Relaxed surfaces of CuOsO4 (Cmmm)

Miller indices refer to the conventional cell with roughly a = 6.4 Å, b = 6.2 Å, c = 3.1 Å. A slab's termination, or an adsorbate's site, needn't be the most stable one. Unless it was free, the lattice is the bulk crystal's, which may come from another functional.

A (311) slab (8 Cu, 32 O and 8 Os atoms), relaxed in r2SCAN:
48
Lattice="5.4527 0 0 -1.7926 6.7711 0 0 0 29.0379" pbc="T T F"
O -0.09 5.834 7.152
O 0.486 1.284 8.089
Os -0.844 6.41 8.558
Cu 0.121 3.002 8.78
O 1.701 4.065 8.798
O -1.136 4.457 8.988
O 2.953 6.311 9.535
O 0.323 6.63 9.862
Os 2.74 4.385 10.193
Cu 3.731 1.043 10.345
O -0.131 2.171 10.553
O 2.537 2.493 10.732
O 1.163 4.346 11.422
O 3.831 4.746 11.581
Os 0.972 2.448 11.981
Cu 0.078 5.823 11.971
O 3.534 0.177 12.228
O 0.747 0.529 12.457
O 4.811 2.392 13.142
O 2.046 2.722 13.376
Os 4.599 0.477 13.657
Cu 3.715 3.875 13.65
O -0.076 5.012 13.944
O 2.596 5.333 14.169
O 3.004 0.424 14.842
O 0.223 0.745 15.068
Cu 1.886 1.882 15.362
Os 1.001 5.28 15.355
O 3.555 3.035 15.636
O 0.789 3.365 15.87
O -0.599 5.228 16.555
O 2.066 5.58 16.783
Os -0.824 3.309 17.031
Cu -1.723 6.705 17.04
O 1.769 1.01 17.431
O 4.437 1.411 17.589
O 3.063 3.263 18.28
O 0.278 3.586 18.458
Cu 1.869 4.714 18.666
Os 2.861 1.372 18.819
O 3.485 5.898 19.15
O 0.854 6.217 19.477
O 1.283 1.3 20.024
O 3.899 1.691 20.213
Cu 0.026 2.755 20.232
Os -0.801 6.118 20.454
O -0.339 4.473 20.923
O -1.555 6.694 21.86

A (010) slab (8 Cu, 32 O and 8 Os atoms, net moment 2.7 μB), relaxed in r2SCAN:
48
Lattice="6.2864 0 0 3.1432 6.3226 0 0 0 26.1989" pbc="T T F"
O 3.143 0.02 7.148
O 6.286 0.026 7.137
O 1.571 1.879 8.239
O 4.715 1.879 8.239
O 4.711 4.492 8.241
O 7.861 4.492 8.241
Os 1.569 0.024 8.261
Os 4.717 0.024 8.261
Cu 3.143 3.186 8.408
Cu 6.286 3.186 8.406
O 3.143 0.026 9.506
O 6.286 0.026 9.512
O 3.143 3.18 10.401
O 6.286 3.187 10.398
Cu 3.143 0.023 11.454
Cu 6.286 0.024 11.461
O 1.571 1.385 11.516
O 4.716 1.385 11.516
O 4.716 4.984 11.523
O 7.857 4.984 11.523
Os 4.716 3.185 11.599
Os 7.857 3.185 11.599
O 3.143 3.179 12.806
O 6.286 3.175 12.814
O 3.143 0.037 13.385
O 6.286 0.032 13.393
Os 1.573 0.027 14.6
Os 4.713 0.027 14.6
O 1.573 1.826 14.683
O 4.714 1.826 14.683
Cu 3.143 3.188 14.737
Cu 6.286 3.188 14.745
O 4.716 4.55 14.676
O 7.857 4.55 14.676
O 3.143 0.024 15.801
O 6.286 0.031 15.798
O 3.143 3.185 16.686
O 6.286 3.185 16.692
Cu 3.143 0.026 17.793
Cu 6.286 0.026 17.791
Os 4.713 3.187 17.938
Os 7.86 3.187 17.938
O 1.572 1.333 17.96
O 4.715 1.333 17.96
O 4.711 5.042 17.958
O 7.861 5.042 17.958
O 3.143 3.185 19.062
O 6.286 3.191 19.051

A (201) slab (10 Cu, 40 O and 10 Os atoms), relaxed in r2SCAN:
60
Lattice="5.4527 0 0 -1.7562 10.2351 0 0 0 25.8287" pbc="T T F"
O 0.986 5.187 6.973
O 3.544 4.444 7.091
O -0.04 9.837 7.271
O 0.585 2.02 7.364
Cu -0.251 3.714 7.487
Os 2.37 5.418 8.021
O 3.176 6.917 8.061
Os 1.031 0.661 8.409
O 4.855 0.919 9.338
O 2.53 4.185 9.428
O 1.813 8.887 9.41
O 2.218 1.346 9.508
O -0.087 3.703 9.474
O 1.074 6.082 9.466
O -0.998 9.227 9.513
Cu 3.791 2.603 9.653
Cu 0.239 7.782 9.705
Os 2.855 9.573 10.639
Os 0.954 4.546 10.711
O 3.556 2.505 11.679
O -0.033 7.579 11.653
O 0.232 0.222 11.796
O 0.797 2.906 11.848
O -0.604 4.888 11.823
O 2.122 5.276 11.846
O 2.657 8.004 11.792
O 1.257 9.98 11.803
Cu 1.92 1.334 11.857
Cu 3.781 6.465 11.882
Os 1.021 8.37 12.925
Os 4.631 3.219 12.959
Cu 0.06 0.033 13.997
Cu 1.88 5.139 14.045
O 0.77 6.707 14.041
O -0.594 8.699 14.016
O 1.786 1.119 14.087
O 4.421 1.611 14.064
O 2.995 3.572 14.067
O 3.49 6.382 14.072
O 0.227 4.017 14.198
O 2.108 9.083 14.187
Os -0.754 7.07 15.196
Os 2.822 2.022 15.252
Cu 0.045 3.859 16.243
Cu 1.94 9.005 16.213
O 1.217 2.339 16.346
O 5.191 0.06 16.36
O 3.91 2.736 16.44
O 1.864 4.89 16.404
O -0.921 5.507 16.375
O 0.356 7.912 16.355
O 2.596 0.447 16.609
O 3.202 7.466 16.594
Os 0.945 0.702 17.471
Os 2.872 5.83 17.494
Cu 0.487 8.005 18.32
O 1.624 6.632 18.506
O -0.496 9.498 18.502
O 0.381 1.769 18.667
O 3.701 4.986 18.715

A (131) slab (8 Cu, 32 O and 8 Os atoms), relaxed in r2SCAN:
48
Lattice="5.4527 0 0 1.8654 6.8099 0 0 0 27.039" pbc="T T F"
O 2.013 0.289 6.262
O 3.508 2.706 6.905
Os 2.684 1.251 7.485
O 4.321 0.258 7.553
O 1.247 2.161 8.027
Cu 3.771 4.188 7.985
O 5.401 4.76 8.761
O 2.551 5.067 9.164
O 2.804 0.529 9.265
Os 6.399 6.209 9.274
Cu 5.587 2.81 9.44
O 5.417 0.811 9.909
O 1.842 2.869 10.585
O 4.424 3.218 10.893
Cu 1.83 0.913 10.997
Os 2.769 4.341 11.037
O 6.577 5.4 11.122
O 3.799 5.762 11.446
O 3.592 1.016 12.178
O 0.766 1.258 12.581
Os 4.597 2.408 12.704
Cu 5.521 5.795 12.678
O 3.008 3.587 12.858
O 5.649 3.783 13.192
O 1.769 5.903 13.884
O 4.41 6.1 14.217
Os 0.956 0.469 14.372
Cu 1.897 3.892 14.398
O 4.786 1.618 14.495
O 1.961 1.86 14.897
O 3.62 3.924 15.629
O 6.294 4.287 15.954
Os 4.649 5.345 16.039
Cu 3.722 1.964 16.079
O 2.994 6.468 16.183
O 3.711 0.007 16.49
O 5.588 2.065 17.167
Cu 5.419 0.066 17.636
O 2.749 2.348 17.811
Os 1.019 3.477 17.802
O 4.866 4.62 17.911
O 2.016 4.927 18.315
O 4.305 0.716 19.049
Cu 3.646 5.499 19.09
O 1.232 2.619 19.523
Os 2.868 1.626 19.59
O 2.043 0.17 20.169
O 3.539 2.586 20.815

A (041) slab (16 Cu, 64 O and 16 Os atoms), relaxed in r2SCAN:
96
Lattice="7.697 0 0 2.5199 11.5368 0 0 0 26.3611" pbc="T T F"
O 2.668 8.118 7.234
O 3.779 10.441 7.248
O 5.124 7.399 7.29
Os 4.738 9.051 7.76
O 6.002 1.023 7.998
O 4.75 3.816 8.002
O 6.333 9.767 7.953
O 7.987 7.081 8.311
Cu 10.01 11.271 8.297
Cu 4.729 5.777 8.391
O 3.478 1.538 8.54
Os 5.151 2.321 8.835
Os 1.889 7.8 8.795
O 9.072 9.581 8.908
O 2.859 6.217 8.955
O 4.014 8.756 9.396
O 6.598 2.953 9.636
Cu 7.441 10.275 9.605
O 0.742 0.428 9.867
Cu 2.365 4.656 9.871
O 5.766 6.018 10.04
O 1.862 2.853 10.119
O 8.211 5.185 10.211
O 5.816 11.093 10.239
Os 2.534 1.19 10.262
O 6.705 8.465 10.281
Os 7.553 6.868 10.356
O 4.401 2.036 10.593
O 9.297 7.654 10.785
Cu 5.026 9.197 11.05
Cu 7.624 3.494 11.176
O 8.428 10.808 11.256
O 3.328 4.92 11.523
Os 7.692 0.037 11.671
O 3.301 9.954 11.709
O 7.006 1.677 11.844
Os 5.064 5.751 11.861
O 4.293 7.381 11.859
O 1.785 0.881 12.021
O 5.793 4.113 11.975
O 6.89 6.545 12.15
Cu 5.129 2.33 12.531
Cu 2.528 8.09 12.482
O 5.935 9.606 12.687
O 8.468 3.855 12.867
O 4.432 0.555 13.085
O 8.459 8.805 13.095
Os 7.674 10.426 13.064
O 3.254 2.952 13.287
Os 2.532 4.609 13.31
O 1.778 6.249 13.283
O 9.434 11.199 13.49
O 4.294 5.421 13.672
Cu 2.563 1.164 13.83
Cu 7.732 6.964 13.901
O 3.363 8.489 14.18
O 5.886 2.622 14.331
O 4.413 10.911 14.372
O 0.694 1.828 14.498
O 5.947 7.653 14.506
Os 5.167 9.285 14.506
Os 7.676 3.456 14.688
O 6.916 5.088 14.652
O 6.889 10.125 14.855
O 1.764 4.231 15.114
Cu 0.054 0.02 15.171
Cu 5.188 5.818 15.308
O 8.616 7.363 15.605
O 3.264 1.448 15.774
Os 2.658 8.155 15.947
Os 5.117 2.283 16.096
O 4.372 3.928 16.135
O 3.505 6.569 16.051
O 9.685 9.826 16.093
O 5.826 0.625 16.217
O 4.45 9.022 16.31
O 6.923 3.045 16.48
Cu 7.837 10.332 16.533
O 1.075 0.508 16.712
Cu 2.708 4.761 16.775
O 6.133 6.239 17.015
O 7.217 8.759 17.395
Os 2.511 1.159 17.525
O 8.697 5.381 17.464
Os 8.064 7.117 17.585
O 4.197 1.924 17.823
O 2.022 7.857 17.878
Cu 5.362 9.236 18.013
Cu 7.785 3.702 18.102
O 1.651 2.455 18.35
O 3.752 5.224 18.423
O 5.424 11.205 18.372
Os 5.348 5.939 18.648
O 4.935 7.616 19.038
O 6.301 4.511 19.095
O 7.361 6.843 19.208

A (111) slab (6 Cu, 24 O and 6 Os atoms), relaxed in r2SCAN:
36
Lattice="4.4413 0 0 -0.0447 5.4525 0 0 0 28.8053" pbc="T T F"
O 1.345 3.77 6.528
O 1.296 1.196 7.497
O 3.564 2.23 7.75
Os 1.913 2.847 7.824
Cu 4.222 0.356 8.16
O 2.832 4.553 8.664
O 1.206 2.975 9.559
O 0.756 0.158 9.904
Os 2.11 4.608 10.486
Cu 4.38 1.821 10.577
O 3.338 3.473 11.136
O 2.976 0.723 11.286
O 1.283 4.76 12.331
O 0.95 2 12.413
Os 2.177 0.887 13.124
Cu 4.409 3.63 13.115
O 3.452 5.313 13.772
O 3.083 2.507 13.914
O 1.368 1.087 14.901
O 0.954 3.733 15.043
Os 2.273 2.706 15.691
Cu -0.003 5.416 15.7
O 3.5 1.594 16.402
O 3.122 4.286 16.485
O 1.475 2.87 17.53
O 1.112 0.12 17.679
Cu 0.071 1.772 18.239
Os 2.295 4.438 18.329
O 3.695 3.435 18.911
O 3.245 0.618 19.256
O 1.574 4.493 20.151
Cu 0.229 3.237 20.655
Os 2.538 0.747 20.991
O 0.886 1.363 21.065
O 3.155 2.397 21.318
O 3.062 5.275 22.287

A (112) slab (16 Cu, 64 O and 16 Os atoms), relaxed in r2SCAN:
96
Lattice="8.9113 0 0 4.5447 9.422 0 0 0 27.132" pbc="T T F"
O 3.303 1.782 7.433
O 6.931 2.282 7.461
O 9.668 2.554 7.509
O 5.481 9.358 7.718
O 9.665 9.313 7.756
Os 1.858 1.342 8.215
Cu 9.305 4.217 8.244
O 7.72 5.062 8.343
Os 6.222 1.062 8.379
O 5.645 6.831 8.642
O 2.239 4.528 8.683
O 10.164 6.935 8.85
Cu 8.764 8.16 9.148
Cu 4.531 8.292 9.098
O 2.954 0.149 9.474
O 7.436 0.149 9.5
O 5.373 4.334 9.466
Os 6.584 5.663 9.57
Os 11.147 5.836 9.882
O 1.33 1.879 9.968
O 5.717 1.705 10.08
O 3.585 6.914 10.221
O 7.777 6.934 10.188
Cu 4.437 3.126 10.579
Cu 8.905 3.097 10.643
O 7.581 4.409 10.94
O 5.406 8.807 10.923
O 9.928 8.681 10.981
O 3.091 4.399 11.064
Os 2.218 0.496 11.274
Os 6.653 0.437 11.451
O 10.215 5.949 11.526
O 5.832 5.958 11.462
O 3.457 1.767 11.575
O 7.904 1.664 11.652
Cu 8.902 7.323 12.028
Cu 4.565 7.32 12.086
O 5.489 3.471 12.45
O 9.896 3.491 12.468
O 7.635 8.671 12.476
O 12.087 8.595 12.615
Os 6.745 4.748 12.654
Os 2.299 4.669 12.824
O 1.397 0.843 13.088
O 7.976 5.955 13.146
O 5.833 0.781 13.167
O 3.484 5.953 13.222
Cu 4.509 2.113 13.545
Cu 8.953 2.118 13.562
O 7.63 3.45 13.941
O 5.613 7.7 13.886
O 3.154 3.388 14.02
O 10.031 7.699 13.961
Os 6.797 8.984 14.283
O 5.921 5.058 14.492
Os 11.263 8.905 14.453
O 3.567 0.74 14.639
O 10.373 4.982 14.631
O 7.974 0.76 14.657
Cu 4.531 6.333 15.021
Cu 9.105 6.33 15.078
O 10.006 2.464 15.533
O 5.559 2.568 15.455
O 7.793 7.704 15.582
O 12.176 7.695 15.645
Os 6.81 3.795 15.656
Os 2.335 3.735 15.833
O 6.006 9.254 16.043
O 8.08 4.972 16.126
O 3.691 4.846 16.183
O 10.427 9.244 16.167
Cu 4.559 1.135 16.464
Cu 9.026 1.105 16.528
O 5.511 6.74 16.887
O 10.231 6.72 16.919
O 7.747 2.526 17.028
O 3.222 2.353 17.139
Os 6.862 7.817 17.225
Os 11.424 7.99 17.537
O 6.027 4.082 17.607
O 10.51 4.083 17.634
O 12.634 9.319 17.64
Cu 4.568 5.362 18.01
Cu 9.243 5.493 17.96
O 7.843 6.717 18.258
O 6.859 9.127 18.424
O 3.451 6.822 18.466
Os 7.241 3.169 18.728
O 10.288 8.591 18.765
Cu 4.161 0.016 18.864
Os 2.695 2.89 18.893
O 3.617 4.296 19.389
O 8.343 4.339 19.351
O 3.795 1.678 19.599
O 6.531 1.949 19.646
O 1.249 2.451 19.674

A (021) slab (10 Cu, 40 O and 10 Os atoms), relaxed in r2SCAN:
60
Lattice="5.4527 0 0 1.9018 10.2865 0 0 0 25.469" pbc="T T F"
O 3.973 7.254 7.181
O 0.393 2.004 7.345
O 5.734 9.611 7.446
Cu 4.178 1.186 7.706
O 2.284 4.488 8.051
O 5.055 4.317 8.236
Os 4.663 8.423 8.195
O 3.264 9.533 8.346
Os 1.067 3.292 8.369
O 2.691 1.927 8.633
O 6.206 7.285 8.565
Cu 3.749 5.008 9.399
Cu 2.071 10.184 9.591
O 4.702 8.209 10.091
O 1.102 2.994 10.209
Os 6.395 7.027 10.448
O 5.263 5.639 10.541
Os 2.84 1.841 10.573
O 3.764 3.374 10.636
O 1.739 0.444 10.737
O 2.512 5.899 10.662
O 1.867 8.535 10.658
O 4.423 0.763 10.813
Cu 5.447 3.84 11.657
Cu 3.694 8.969 11.684
O 6.585 6.853 12.446
O 3.042 1.74 12.56
O 1.694 4.287 12.692
Os 2.73 5.762 12.679
O 3.767 7.237 12.68
Os 4.623 0.608 12.842
O 5.658 2.084 12.829
O 5.487 9.419 12.841
O 4.311 4.631 12.962
O 2.67 9.804 13.075
Cu 5.56 7.687 13.837
Cu 1.906 2.53 13.865
O 2.93 5.608 14.709
O 5.614 5.927 14.784
O 4.84 0.472 14.859
O 3.588 2.996 14.886
Os 4.513 4.53 14.949
O 1.935 8.122 14.863
O 2.089 0.731 14.981
Os 2.859 9.63 15.073
O 0.798 3.376 15.312
O 4.552 8.447 15.43
Cu 1.731 6.473 15.93
Cu 3.603 1.363 16.123
O 4.661 4.444 16.888
O 3.048 9.371 16.956
Os 0.834 3.079 17.152
O 5.992 7.125 17.176
O 2.298 2.054 17.285
Os 4.593 8.235 17.326
O 5.069 1.883 17.471
Cu 3.176 5.188 17.816
O 3.524 7.048 18.08
O 1.508 4.369 18.174
O 5.284 9.406 18.336
